Relaxed structures: I4/mmm Sm2O2Te(101) on I41/amd TbPO4(100)

3 cells of Sm2O2Te(101) on 2 of TbPO4(100), with [13-1] along [01-1]; the film is strained by +3.6% and +0.9% in the plane and +1.4% along its normal. The learned potential PET-MAD placed the film on the substrate, for up to three pairs of terminations. DFT then relaxed up to 6 Å on each side of the interface, with the rest of the substrate held and the rest of the film rigid, and the same atoms of each slab alone.

The interface (126 O, 24 P, 30 Sm, 24 Tb and 15 Te atoms), relaxed in r2SCAN+rVV10:
219
Lattice="6.0399 6.8821 0 -6.0399 6.8821 0 0 0 51.2" pbc="T T F"
O -0.991 3.44 6.512
O -0.522 6.882 6.512
O 5.518 6.882 6.512
O -0.991 10.322 6.512
O 1.026 2.253 7.621
P 0.02 3.441 7.631
O 1.025 4.63 7.617
O -2.537 5.694 7.619
O 3.502 5.694 7.619
P -1.532 6.882 7.632
P 4.508 6.882 7.632
O -2.538 8.07 7.621
O 3.502 8.07 7.621
O 1.026 9.135 7.621
P 0.02 10.323 7.631
O 1.025 11.512 7.617
Tb -4.629 6.882 7.75
Tb 1.411 6.882 7.75
Tb -2.924 3.442 7.752
Tb -2.924 10.324 7.752
O -0.875 3.442 8.919
O -0.636 6.881 8.919
O 5.404 6.881 8.919
O -0.875 10.324 8.919
O 2.487 3.443 9.931
O -3.999 6.881 9.932
O 2.041 6.881 9.932
O 2.487 10.325 9.931
O 0.559 2.235 11.132
Tb -1.494 3.442 11.13
P 1.515 3.442 11.13
O 0.559 4.648 11.135
O -2.07 5.676 11.133
O 3.97 5.676 11.133
P -3.026 6.882 11.129
Tb -0.017 6.883 11.13
P 3.014 6.882 11.129
Tb 6.023 6.883 11.13
O -2.071 8.089 11.132
O 3.969 8.089 11.132
O 0.559 9.117 11.132
Tb -1.494 10.324 11.13
P 1.515 10.324 11.13
O 0.559 11.53 11.135
O 2.465 3.441 12.338
O -3.975 6.882 12.338
O 2.065 6.882 12.338
O 2.465 10.323 12.338
O -0.955 3.441 13.37
O -0.555 6.882 13.37
O 5.485 6.882 13.37
O -0.955 10.323 13.37
O 0.955 2.236 14.575
Tb -3.02 3.441 14.575
P 0 3.441 14.575
Tb 3.02 3.441 14.575
O 0.955 4.646 14.575
O -2.465 5.677 14.575
O 3.575 5.677 14.575
Tb -4.53 6.882 14.575
P -1.51 6.882 14.575
Tb 1.51 6.882 14.575
P 4.53 6.882 14.575
O -2.465 8.087 14.575
O 3.575 8.087 14.575
O 0.955 9.118 14.575
P 0 10.323 14.575
O 0.955 11.528 14.575
O -0.955 3.441 15.779
O -0.555 6.882 15.779
O 5.485 6.882 15.779
O -0.955 10.323 15.779
O 2.465 3.441 16.811
O -3.975 6.882 16.811
O 2.065 6.882 16.811
O 2.465 10.323 16.811
Tb 0 0 18.016
O 0.555 2.236 18.016
Tb -1.51 3.441 18.016
P 1.51 3.441 18.016
O 0.555 4.646 18.016
O -2.064 5.677 18.016
O 3.975 5.677 18.016
P -3.02 6.882 18.016
Tb 0 6.882 18.016
P 3.02 6.882 18.016
O -2.064 8.087 18.016
O 3.975 8.087 18.016
O 0.555 9.118 18.016
Tb -1.51 10.323 18.016
P 1.51 10.323 18.016
O 0.555 11.528 18.016
O 2.465 3.441 19.22
O -3.975 6.882 19.22
O 2.065 6.882 19.22
O 2.465 10.323 19.22
O -0.955 3.441 20.252
O -0.555 6.882 20.252
O 5.485 6.882 20.252
O -0.955 10.323 20.252
Tb -4.518 6.887 21.416
Tb -3.02 10.319 21.42
O 0.96 11.534 21.448
O 0.951 2.232 21.458
Tb -3.024 3.448 21.479
P -0.008 3.438 21.465
O 0.951 4.641 21.463
O -2.458 5.677 21.463
O 3.587 5.672 21.469
P -1.488 6.882 21.482
Tb 1.506 6.875 21.501
P 4.538 6.882 21.469
O -2.455 8.091 21.464
O 3.584 8.09 21.478
O 0.964 9.12 21.455
P 0.01 10.325 21.45
O -0.973 3.428 22.673
O -0.533 6.883 22.683
O 5.51 6.877 22.673
O -0.938 10.334 22.669
O 2.469 3.477 23.62
O -3.956 6.87 23.609
O 2.148 6.868 23.714
O 2.366 10.349 23.753
O 0.583 2.243 24.806
P 1.513 3.468 24.832
O -2.021 5.665 24.832
P -2.965 6.886 24.792
O -2.01 8.096 24.782
Tb -1.557 10.301 24.817
Tb -1.515 3.401 24.923
O 0.518 4.64 24.882
Tb -5.94 6.935 24.87
P 3.075 6.862 24.94
O 4.1 5.688 24.971
O 4.041 8.075 24.957
P 1.511 10.382 25.042
O 0.549 9.175 25.129
O 0.468 11.55 25.133
Tb 0.025 6.897 25.16
O 2.463 3.551 26.025
O -3.859 6.873 26.015
O 2.117 6.805 26.12
O 2.546 10.526 26.154
O -0.475 6.252 27.212
Sm -2.641 5.407 27.719
Sm 1.562 5.128 27.763
O 3.627 5.928 28.217
Sm -0.493 11.757 28.193
Te -0.683 2.826 28.332
O -4.709 6.05 28.281
Te -2.554 9.384 29.084
Te 1.438 9.404 29.2
O 1.392 5.744 29.929
O -2.451 5.805 29.931
O -0.537 12.615 30.195
Sm 3.463 6.793 30.269
Sm -4.539 6.816 30.355
Sm -0.505 6.917 30.406
Sm -2.536 4.007 31.408
Sm 1.484 3.998 31.444
Sm -0.529 10.795 31.537
O -0.522 5.091 31.843
O 3.443 5.064 31.854
O 1.54 11.953 31.863
Te -0.519 1.375 32.764
Te -2.532 8.258 32.764
Te 1.494 8.258 32.764
O -2.537 4.509 33.728
O 1.489 4.509 33.728
O -0.524 11.391 33.728
Sm -4.55 5.452 34.129
Sm -0.524 5.452 34.129
Sm 3.503 5.452 34.129
Sm -2.537 2.935 35.277
Sm 1.489 2.935 35.277
Sm -0.524 9.818 35.277
O -0.523 3.879 35.676
O -2.537 10.761 35.676
O 1.49 10.761 35.676
Te -2.532 7.016 36.623
Te 1.494 7.016 36.623
Te 5.521 7.016 36.623
O -2.537 3.267 37.587
O 1.489 3.267 37.587
O -0.524 10.15 37.587
Sm -0.524 4.21 37.988
Sm 3.503 4.21 37.988
Sm 1.489 11.092 37.988
Sm -4.551 8.576 39.136
Sm -0.524 8.576 39.136
Sm 3.503 8.576 39.136
O -0.523 2.637 39.535
O -2.537 9.519 39.535
O 1.49 9.519 39.535
Te -2.532 5.774 40.482
Te 1.494 5.774 40.482
Te -0.519 12.656 40.482
O 1.49 2.064 41.331
O -0.523 8.946 41.331
O 3.503 8.946 41.331
Sm -0.524 3.134 41.675
Sm -2.538 10.017 41.675
Sm 1.489 10.017 41.675
Sm -4.55 7.259 42.855
Sm -0.524 7.259 42.855
Sm 3.503 7.259 42.855
O -0.523 1.372 43.064
O -2.536 8.254 43.064
O 1.49 8.254 43.064
Te -2.537 4.477 44.15
Te 1.489 4.477 44.15
Te -0.524 11.359 44.15
Sm -0.522 2.071 45.039
O -4.55 8.021 44.977
O -0.524 8.021 44.977
O 3.503 8.021 44.977
Sm -2.535 8.953 45.039
Sm 1.491 8.953 45.039

The strained slab of I4/mmm Sm2O2Te(101) alone (30 O, 30 Sm and 15 Te atoms), relaxed in r2SCAN+rVV10:
75
Lattice="6.0399 6.8821 0 -6.0399 6.8821 0 0 0 30.24" pbc="T T F"
Sm -2.502 4.986 6.5
Sm 1.524 4.986 6.5
Sm -0.489 11.868 6.5
O -4.516 5.976 6.563
O -0.489 5.976 6.563
O 3.538 5.976 6.563
Te -0.49 2.586 7.486
Te -2.503 9.468 7.486
Te 1.523 9.468 7.486
O -2.502 5.728 8.526
O 1.524 5.728 8.526
O -0.489 12.611 8.526
Sm -4.515 6.81 8.745
Sm -0.489 6.81 8.745
Sm 3.538 6.81 8.745
Sm -2.502 3.942 9.995
Sm 1.524 3.942 9.995
Sm -0.489 10.824 9.995
O -0.489 5.075 10.341
O 3.538 5.075 10.341
O 1.525 11.957 10.341
Te -0.484 1.384 11.254
Te -2.497 8.266 11.254
Te 1.529 8.266 11.254
O -2.503 4.518 12.218
O 1.524 4.518 12.218
O -0.489 11.4 12.218
Sm -4.516 5.46 12.619
Sm -0.489 5.46 12.619
Sm 3.537 5.46 12.619
Sm -2.503 2.944 13.767
Sm 1.524 2.944 13.767
Sm -0.489 9.826 13.767
O -0.489 3.887 14.166
O -2.502 10.769 14.166
O 1.524 10.769 14.166
Te -2.497 7.024 15.113
Te 1.529 7.024 15.113
Te 5.556 7.024 15.113
O -2.503 3.276 16.077
O 1.524 3.276 16.077
O -0.489 10.158 16.077
Sm -0.489 4.218 16.478
Sm 3.537 4.218 16.478
Sm 1.524 11.101 16.478
Sm -4.516 8.584 17.626
Sm -0.489 8.584 17.626
Sm 3.537 8.584 17.626
O -0.489 2.645 18.025
O -2.502 9.527 18.025
O 1.524 9.528 18.025
Te -2.498 5.783 18.972
Te 1.529 5.783 18.972
Te -0.484 12.665 18.972
O 1.524 2.072 19.821
O -0.489 8.955 19.821
O 3.538 8.954 19.821
Sm -0.49 3.143 20.166
Sm -2.503 10.025 20.166
Sm 1.524 10.025 20.166
Sm -4.516 7.267 21.345
Sm -0.489 7.267 21.345
Sm 3.538 7.267 21.345
O -0.488 1.38 21.555
O -2.502 8.262 21.555
O 1.525 8.262 21.555
Te -2.503 4.485 22.641
Te 1.524 4.485 22.641
Te -0.489 11.368 22.641
Sm -0.487 2.08 23.529
O -4.516 8.03 23.468
O -0.489 8.03 23.468
O 3.537 8.03 23.468
Sm -2.501 8.962 23.529
Sm 1.526 8.962 23.529
